Relaxed structures: Fm-3m NaI(100) on P-4m2 InGaSb2(001) [zincblende (100)]

2 cells of NaI(100) on 2 of InGaSb2(001), with [010] along [110]; the film is strained by −1.5% and −1.5% in the plane and +0.9% along its normal. The learned potential PET-MAD placed the film on the substrate, for up to three pairs of terminations. DFT then relaxed up to 6 Å on each side of the interface, with the rest of the substrate held and the rest of the film rigid, and the same atoms of each slab alone.

The interface (8 Ga, 12 I, 8 In, 12 Na and 16 Sb atoms), relaxed in r2SCAN+rVV10:
56
Lattice="4.4447 4.4447 0 -4.4447 4.4447 0 0 0 56" pbc="T T F"
In -0.002 0.01 7.162
Sb -0.004 2.684 7.313
Sb -0.002 6.226 7.312
Ga -2.228 2.229 8.857
Ga 2.219 2.226 8.856
Sb 2.245 4.449 10.384
Sb -2.244 4.451 10.385
In 0 0 12.083
In 0 4.445 12.083
Sb 0 2.222 13.79
Sb 0 6.667 13.79
Ga -2.222 2.222 15.277
Ga 2.222 2.222 15.277
Sb -2.222 4.445 16.763
Sb 2.222 4.445 16.763
In 0 0 18.471
In 0 4.445 18.471
Sb 0 2.222 20.178
Sb 0 6.667 20.178
Ga -2.222 2.222 21.665
Ga 2.222 2.222 21.665
Sb -2.222 4.445 23.152
Sb 2.222 4.445 23.152
In 0 0 24.859
In 0 4.445 24.859
Sb 0 2.24 26.55
Sb 0 6.649 26.55
Ga -2.222 6.665 28.052
Ga 2.222 6.665 28.052
Sb -2.656 4.443 29.578
Sb 2.656 4.443 29.578
In 0 4.443 30.136
I -0.001 2.355 32.789
Na -2.398 4.443 32.835
Na 2.395 4.443 32.836
I -0.001 6.531 32.789
Na -0.001 2.272 36.017
I -2.267 4.443 36.017
I 2.265 4.443 36.018
Na -0.001 6.614 36.016
I -0.002 2.222 39.235
Na -2.224 4.445 39.235
Na 2.221 4.445 39.235
I -0.002 6.667 39.235
Na -0.002 2.222 42.454
I -2.224 4.445 42.454
I 2.221 4.445 42.454
Na -0.002 6.667 42.454
I 0.001 2.222 45.627
I 0.001 6.667 45.627
Na -2.214 4.447 45.698
Na 2.23 4.447 45.698
Na 0.006 2.223 48.74
Na 0.006 6.668 48.74
I -2.218 4.444 48.93
I 2.227 4.444 48.93

The strained slab of Fm-3m NaI(100) alone (12 I and 12 Na atoms), relaxed in r2SCAN+rVV10:
24
Lattice="4.4447 4.4447 0 -4.4447 4.4447 0 0 0 30.24" pbc="T T F"
I 0.003 2.228 7.035
I 0.001 6.67 7.036
Na -2.22 4.448 7.23
Na 2.23 4.449 7.228
Na 0 2.226 10.25
I -2.221 4.448 10.338
I 2.223 4.45 10.337
Na 0.001 6.681 10.261
I -0.002 2.225 13.51
Na -2.225 4.447 13.51
Na 2.22 4.447 13.51
I -0.002 6.67 13.51
Na -0.002 2.225 16.729
I -2.225 4.447 16.729
I 2.22 4.447 16.729
Na -0.002 6.67 16.729
I 0.001 2.225 19.902
I 0.001 6.67 19.902
Na -2.215 4.45 19.973
Na 2.23 4.45 19.973
Na 0.005 2.226 23.015
Na 0.005 6.67 23.015
I -2.218 4.447 23.205
I 2.226 4.447 23.205

The interface (8 Ga, 12 I, 8 In, 12 Na and 16 Sb atoms), relaxed in r2SCAN+rVV10:
56
Lattice="4.4447 4.4447 0 -4.4447 4.4447 0 0 0 56" pbc="T T F"
Ga 2.224 2.224 7.079
Sb -2.216 4.168 7.087
Sb 2.224 4.727 7.091
In 0.003 0.003 8.873
In 0 4.449 8.876
Sb 0.005 2.225 10.607
Sb -0.005 6.671 10.608
Ga -2.222 2.222 12.075
Ga 2.222 2.222 12.075
Sb -2.222 4.445 13.562
Sb 2.222 4.445 13.562
In 0 0 15.269
In 0 4.445 15.269
Sb 0 2.222 16.977
Sb 0 6.667 16.977
Ga -2.222 2.222 18.464
Ga 2.222 2.222 18.464
Sb -2.222 4.445 19.95
Sb 2.222 4.445 19.95
In 0 0 21.658
In 0 4.445 21.658
Sb 0 2.222 23.365
Sb 0 6.667 23.365
Ga -2.222 2.222 24.852
Ga 2.222 2.222 24.852
Sb -2.222 4.438 26.323
Sb 2.222 4.45 26.323
In -4.444 4.443 28.027
In 0 4.443 28.027
Sb 0.3 2.221 29.787
Sb -0.3 6.666 29.787
Ga 2.222 6.666 30.059
I -2.224 4.344 32.89
I 2.221 4.544 32.889
Na 0.114 2.222 33.017
Na -0.117 6.666 33.017
Na -2.225 4.401 36.108
Na 2.219 4.481 36.108
I 0.03 2.219 36.173
I -0.036 6.664 36.173
Na -0.003 2.217 39.371
I -2.225 4.44 39.371
I 2.219 4.44 39.371
Na -0.003 6.662 39.371
I -0.003 2.217 42.589
Na -2.225 4.44 42.589
Na 2.219 4.44 42.589
I -0.003 6.662 42.589
Na 0.006 2.22 45.833
I -2.223 4.44 45.763
I 2.222 4.44 45.763
Na 0.006 6.665 45.833
Na -2.218 4.441 48.876
Na 2.227 4.441 48.876
I 0.003 2.217 49.065
I 0.003 6.662 49.065
